Relaxed crystal structures

Mn3PdB4 (Pm), relaxed in r2SCAN:
{"group": "Pm", "cell": {"a": 5.789, "b": 2.988, "c": 4.212, "beta": 91.32}, "sites": [["Pd", "1a", 0.175, 0, 0.123], ["Mn", "1b", 0.3306, 0.5, 0.6263], ["Mn", "1b", 0.8161, 0.5, 0.8766], ["Mn", "1a", 0.6723, 0, 0.3915], ["B", "1a", 0.0288, 0, 0.6164], ["B", "1b", 0.487, 0.5, 0.1117], ["B", "1b", 0.9587, 0.5, 0.4132], ["B", "1a", 0.5414, 0, 0.8906]]}

Mn3PdB4 (Pmmn), relaxed in r2SCAN:
{"group": "Pmmn", "origin": 2, "cell": {"a": 3.061, "b": 2.968, "c": 15.769}, "sites": [["Pd", "2a", 0.25, 0.25, 0.0577], ["Mn", "2b", 0.25, 0.75, 0.2068], ["Mn", "2b", 0.25, 0.75, 0.6904], ["Mn", "2a", 0.25, 0.25, 0.5511], ["B", "2a", 0.25, 0.25, 0.8919], ["B", "2b", 0.25, 0.75, 0.8281], ["B", "2b", 0.25, 0.75, 0.3469], ["B", "2a", 0.25, 0.25, 0.4127]]}
